Relaxed structures from a DFT study of these cases:
- Pd on Ni's site in NiSi (Pnma)
- Pd on Si's site in NiSi (Pnma)

They can include metastable forms and reference structures, such as a clean host or a free molecule. Learned potentials proposed many of the starting structures, and made any amorphous part.

A periodic cell (Ni95PdSi96), relaxed in r2SCAN:
192
Lattice="-10.2237 10.0283 0 10.2237 10.0283 0 0 -10.0283 -11.1466" pbc="T T T"
Si 0.904 -5.853 -10.68
Si -4.199 -2.507 -10.683
Si 0.904 -2.507 -10.676
Si -9.308 0.835 -10.682
Si -4.198 0.837 -10.683
Si 0.904 0.838 -10.68
Si 6.032 0.835 -10.683
Si -4.192 4.179 -10.683
Si 0.916 4.179 -10.682
Si 6.026 4.178 -10.683
Si 0.916 7.521 -10.682
Si 6.079 -2.507 -10.589
Ni -2.597 -4.179 -10.093
Ni 2.494 -4.185 -10.073
Ni -7.706 -0.835 -10.093
Ni -2.597 -0.836 -10.093
Ni 2.494 -0.829 -10.073
Ni 7.64 -0.82 -10.084
Ni -7.708 2.507 -10.094
Ni -2.594 2.506 -10.093
Ni 2.516 2.507 -10.094
Ni 7.629 2.508 -10.093
Ni -2.584 5.834 -10.084
Ni 2.518 5.849 -10.093
Ni -0.04 -7.523 -9.412
Ni -0.045 -4.18 -9.409
Ni -5.151 -0.835 -9.415
Ni -0.045 -0.834 -9.409
Ni 5.072 -0.823 -9.391
Ni -5.151 2.509 -9.415
Ni -0.04 2.509 -9.412
Ni 5.073 2.505 -9.415
Ni -5.152 5.838 -9.391
Ni -0.036 5.85 -9.413
Ni 5.072 5.849 -9.415
Ni -0.036 9.193 -9.413
Si -1.642 -5.85 -8.824
Si -1.644 -2.507 -8.823
Si 3.467 -2.507 -8.822
Si -6.755 0.838 -8.825
Si -1.642 0.836 -8.824
Si 3.464 0.843 -8.812
Si 8.585 0.842 -8.817
Si -6.759 4.171 -8.812
Si -1.638 4.172 -8.817
Si 3.469 4.177 -8.825
Si -1.638 7.521 -8.824
Si 3.47 7.521 -8.826
Si 1.636 -4.181 -7.885
Si -3.472 -0.836 -7.896
Si 1.636 -0.833 -7.885
Si -8.583 2.507 -7.897
Si -3.469 2.507 -7.898
Si 1.641 2.507 -7.897
Si 6.755 2.507 -7.898
Si -3.464 5.845 -7.886
Si 1.643 5.85 -7.896
Si 6.752 5.85 -7.896
Si -3.464 9.198 -7.886
Si 1.643 9.193 -7.896
Ni 0.039 -5.853 -7.306
Ni 0.039 -2.507 -7.308
Ni -5.072 0.84 -7.314
Ni 0.039 0.839 -7.306
Ni 5.152 0.838 -7.303
Ni -5.072 4.176 -7.303
Ni 0.041 4.178 -7.307
Ni 5.152 4.174 -7.314
Ni -5.073 7.521 -7.305
Ni 0.04 7.521 -7.307
Ni 5.149 7.521 -7.31
Ni 0.041 10.864 -7.307
Ni -2.516 -2.507 -6.628
Ni 2.596 -2.507 -6.625
Ni -2.514 0.837 -6.63
Ni 2.595 0.839 -6.621
Ni -7.629 4.175 -6.621
Ni -2.515 4.174 -6.623
Ni 2.594 4.174 -6.63
Ni 7.71 4.177 -6.63
Ni -2.517 7.521 -6.626
Ni 2.594 7.521 -6.628
Ni -2.515 10.869 -6.623
Ni 2.594 10.868 -6.63
Si -0.907 -4.179 -6.043
Si -0.907 -0.835 -6.043
Si 4.198 -0.835 -6.037
Si -6.026 2.506 -6.036
Si -0.914 2.507 -6.037
Si 4.198 2.508 -6.036
Si -6.026 5.849 -6.037
Si -0.916 5.849 -6.039
Si 4.197 5.844 -6.046
Si -0.916 9.193 -6.039
Si 4.197 9.199 -6.046
Si -0.914 12.535 -6.037
Si 0.917 -2.507 -5.111
Si -4.194 0.844 -5.121
Si 0.915 0.837 -5.109
Si -4.199 4.178 -5.109
Si 0.907 4.173 -5.115
Si 6.03 4.171 -5.121
Si -4.198 7.521 -5.109
Si 0.914 7.521 -5.112
Si 6.025 7.521 -5.114
Si -4.199 10.865 -5.109
Si 0.907 10.869 -5.115
Si 0.915 14.205 -5.109
Ni -2.585 -0.832 -4.534
Ni 2.519 -0.835 -4.519
Ni -2.594 2.51 -4.521
Ni 2.517 2.508 -4.519
Ni -7.705 5.849 -4.519
Ni -2.596 5.85 -4.52
Ni 2.505 5.823 -4.537
Ni 7.638 5.846 -4.534
Ni -2.596 9.192 -4.52
Ni 2.505 9.219 -4.537
Ni -2.594 12.532 -4.521
Ni 2.517 12.534 -4.519
Ni 5.076 5.827 -3.869
Ni 5.076 9.215 -3.869
Ni -0.032 -0.837 -3.843
Ni -5.15 2.506 -3.84
Ni -0.039 2.509 -3.84
Ni 5.074 2.509 -3.84
Ni -5.151 5.849 -3.84
Ni -0.044 5.85 -3.843
Ni -5.151 9.193 -3.84
Ni -0.044 9.193 -3.843
Ni -0.039 12.533 -3.84
Ni -0.032 15.879 -3.843
Si -1.627 0.845 -3.26
Si 3.472 0.837 -3.251
Si -6.752 4.177 -3.251
Si -1.643 4.18 -3.251
Si -6.753 7.521 -3.251
Si -1.643 7.521 -3.251
Si 3.4 7.521 -3.326
Si 8.587 7.521 -3.256
Si -1.643 10.862 -3.251
Si -1.627 14.198 -3.26
Si 3.471 4.177 -3.246
Si 3.471 10.865 -3.246
Si 6.808 5.806 -2.359
Si 6.808 9.237 -2.359
Si -3.47 2.509 -2.325
Si 1.64 2.505 -2.326
Si -3.472 5.85 -2.322
Si 1.636 5.844 -2.327
Si -8.58 9.192 -2.322
Si -3.472 9.193 -2.322
Si 1.636 9.198 -2.327
Si -3.47 12.533 -2.325
Si 1.64 12.538 -2.326
Si 1.644 15.878 -2.322
Ni 0.044 0.837 -1.733
Ni -5.073 4.177 -1.733
Ni 0.036 4.179 -1.733
Ni 5.154 4.182 -1.733
Ni -5.073 7.521 -1.733
Ni 0.035 7.521 -1.733
Pd 5.138 7.521 -1.74
Ni -5.073 10.866 -1.733
Ni 0.036 10.863 -1.733
Ni 5.154 10.861 -1.733
Ni 0.044 14.206 -1.733
Ni 0.042 17.55 -1.733
Ni -2.518 4.178 -1.053
Ni 2.583 4.171 -1.051
Ni -7.628 7.521 -1.053
Ni -2.518 7.521 -1.054
Ni -7.628 10.865 -1.054
Ni -2.518 10.865 -1.053
Ni 2.583 10.872 -1.051
Ni 7.717 10.876 -1.05
Ni -2.507 14.195 -1.05
Ni 2.596 14.205 -1.054
Ni 2.564 7.521 -1.049
Ni 7.729 7.521 -1.047
Si -0.911 2.508 -0.462
Si -6.026 5.849 -0.465
Si -0.917 5.85 -0.463
Si -6.026 9.193 -0.465
Si -0.917 9.193 -0.463
Si 9.314 9.195 -0.463
Si -6.025 12.537 -0.464
Si -0.911 12.534 -0.462
Si 4.198 12.534 -0.464
Si -0.91 15.876 -0.463
Si 4.163 5.787 -0.405
Si 4.163 9.255 -0.405

A periodic cell (Ni96PdSi95), relaxed in r2SCAN:
192
Lattice="-10.2237 10.0283 0 10.2237 10.0283 0 0 -10.0283 -11.1466" pbc="T T T"
Si 0.909 -5.86 -10.673
Si -4.191 -2.507 -10.676
Si 0.925 -2.507 -10.684
Si 6.025 -2.507 -10.703
Si -9.314 0.827 -10.677
Si -4.19 0.838 -10.684
Si 0.909 0.845 -10.673
Si 6.019 0.848 -10.676
Si -4.205 4.167 -10.676
Si 0.909 4.187 -10.677
Si 6.033 4.176 -10.684
Si 0.896 7.521 -10.718
Ni -2.587 -4.181 -10.104
Ni 2.523 -4.185 -10.099
Ni -7.717 -0.841 -10.107
Ni -2.587 -0.833 -10.104
Ni 2.523 -0.829 -10.099
Ni 7.62 -0.836 -10.097
Ni -7.713 2.491 -10.08
Ni -2.595 2.506 -10.089
Ni 2.51 2.523 -10.08
Ni 7.629 2.509 -10.089
Ni -2.604 5.85 -10.097
Ni 2.507 5.855 -10.107
Ni -0.037 -7.53 -9.406
Ni -0.031 -4.181 -9.419
Ni -5.147 -0.823 -9.431
Ni -0.031 -0.834 -9.419
Ni 5.074 -0.837 -9.419
Ni -5.155 2.492 -9.402
Ni -0.037 2.516 -9.406
Ni 5.068 2.522 -9.402
Ni 5.077 5.837 -9.431
Ni -5.15 5.851 -9.419
Ni -0.048 5.862 -9.422
Ni -0.048 9.181 -9.422
Si -1.64 -5.847 -8.824
Si -1.62 -2.507 -8.844
Si 3.477 -2.507 -8.837
Si -6.756 0.815 -8.813
Si -1.64 0.832 -8.824
Si 3.474 0.843 -8.828
Si 8.578 0.834 -8.826
Si -6.749 4.172 -8.828
Si -1.645 4.18 -8.826
Si 3.468 4.199 -8.813
Si -1.652 7.521 -8.826
Si 3.451 7.521 -8.849
Si 1.652 -4.185 -7.903
Si -3.476 -0.864 -7.887
Si 1.652 -0.829 -7.903
Si -8.574 2.485 -7.882
Si -3.476 2.493 -7.894
Si 1.65 2.529 -7.882
Si 6.748 2.521 -7.894
Si -3.474 5.846 -7.898
Si 1.636 5.861 -7.903
Si 6.747 5.879 -7.887
Si -3.474 9.196 -7.898
Si 1.636 9.181 -7.903
Ni 5.114 7.521 -7.423
Ni 0.053 -5.86 -7.318
Ni 0.078 -2.507 -7.319
Ni -5.075 0.805 -7.302
Ni 0.053 0.846 -7.318
Ni 5.152 0.843 -7.306
Ni -5.072 4.171 -7.306
Ni 0.036 4.188 -7.31
Ni 5.149 4.209 -7.302
Ni -5.072 7.521 -7.307
Ni 0.031 7.521 -7.306
Ni 0.036 10.855 -7.31
Ni -2.425 -2.507 -6.718
Ni 2.607 -2.507 -6.636
Ni -2.51 0.836 -6.643
Ni 2.604 0.841 -6.631
Ni -7.62 4.173 -6.631
Ni -2.522 4.169 -6.63
Ni 2.611 4.216 -6.623
Ni 7.714 4.178 -6.643
Ni -2.521 7.521 -6.629
Ni 2.597 7.521 -6.63
Ni 2.611 10.827 -6.623
Ni -2.522 10.873 -6.63
Si -0.898 -4.18 -6.055
Si -0.898 -0.834 -6.055
Si 4.203 -0.831 -6.041
Si -6.027 2.488 -6.045
Si -0.907 2.509 -6.042
Si 4.197 2.526 -6.045
Si -6.021 5.846 -6.041
Si -0.921 5.85 -6.037
Si 4.289 5.938 -5.954
Si 4.289 9.105 -5.954
Si -0.921 9.193 -6.037
Si -0.907 12.534 -6.042
Si 0.931 -2.507 -5.116
Si -4.201 0.799 -5.117
Si 0.914 0.832 -5.12
Si -4.199 4.16 -5.108
Si 0.92 4.182 -5.118
Si 6.023 4.215 -5.117
Si -4.196 7.521 -5.108
Si 0.922 7.521 -5.109
Si -4.199 10.882 -5.108
Si 0.92 10.86 -5.118
Si 0.914 14.21 -5.12
Pd 5.972 7.521 -4.992
Ni 2.526 -0.831 -4.523
Ni -2.514 -0.685 -4.513
Ni -2.592 2.494 -4.522
Ni 2.512 2.492 -4.528
Ni 7.71 5.7 -4.513
Ni -7.698 5.846 -4.523
Ni -2.597 5.843 -4.519
Ni 2.497 5.839 -4.515
Ni -2.597 9.2 -4.519
Ni 2.497 9.204 -4.515
Ni -2.592 12.549 -4.522
Ni 2.512 12.55 -4.528
Ni -0.017 -0.842 -3.853
Ni -0.017 15.885 -3.853
Ni -5.149 2.485 -3.843
Ni -0.034 2.511 -3.844
Ni 5.074 2.529 -3.843
Ni -5.147 5.843 -3.843
Ni -0.041 5.848 -3.84
Ni -5.147 9.199 -3.843
Ni -0.041 9.194 -3.84
Ni -0.034 12.532 -3.844
Ni 4.94 5.656 -3.7
Ni 4.94 9.387 -3.7
Si 8.498 7.521 -3.372
Si -1.639 4.171 -3.252
Si -6.745 7.521 -3.253
Si -1.64 7.521 -3.254
Si 3.518 7.521 -3.298
Si -1.639 10.872 -3.252
Si 3.475 0.838 -3.25
Si -1.613 0.865 -3.216
Si 3.41 4.12 -3.209
Si -6.748 4.176 -3.25
Si 3.41 10.922 -3.209
Si -1.613 14.177 -3.216
Si 6.738 5.831 -2.381
Si 6.738 9.211 -2.381
Si -3.465 2.504 -2.32
Si 1.632 2.491 -2.314
Si -3.469 5.847 -2.323
Si 1.644 5.856 -2.322
Si -8.588 9.178 -2.329
Si -3.469 9.196 -2.323
Si 1.644 9.187 -2.322
Si -3.465 12.539 -2.32
Si 1.632 12.551 -2.314
Si 1.636 15.893 -2.329
Ni -0.009 17.55 -1.775
Ni 0.049 0.829 -1.721
Ni 5.137 4.123 -1.69
Ni -5.072 4.174 -1.735
Ni 0.038 4.173 -1.729
Ni -5.066 7.521 -1.733
Ni 0.041 7.521 -1.733
Ni 5.147 7.521 -1.742
Ni -5.072 10.869 -1.735
Ni 0.038 10.87 -1.729
Ni 5.137 10.92 -1.69
Ni 0.049 14.213 -1.721
Ni -2.514 4.178 -1.057
Ni -7.626 7.521 -1.06
Ni -2.517 7.521 -1.058
Ni 2.6 7.521 -1.057
Ni 7.684 7.521 -1.099
Ni -7.634 10.846 -1.053
Ni -2.514 10.864 -1.057
Ni 2.59 14.225 -1.053
Ni 2.581 4.167 -1.037
Ni 2.581 10.876 -1.037
Ni 7.706 10.86 -1.043
Ni -2.518 14.211 -1.043
Si -0.916 2.503 -0.456
Si -6.021 5.85 -0.465
Si -0.908 5.849 -0.467
Si 4.199 5.841 -0.481
Si -6.021 9.193 -0.465
Si -0.908 9.194 -0.467
Si 4.199 9.202 -0.481
Si 9.291 9.178 -0.478
Si -0.916 12.54 -0.456
Si -0.933 15.893 -0.478
Si -6.039 12.51 -0.44
Si 4.185 12.561 -0.44
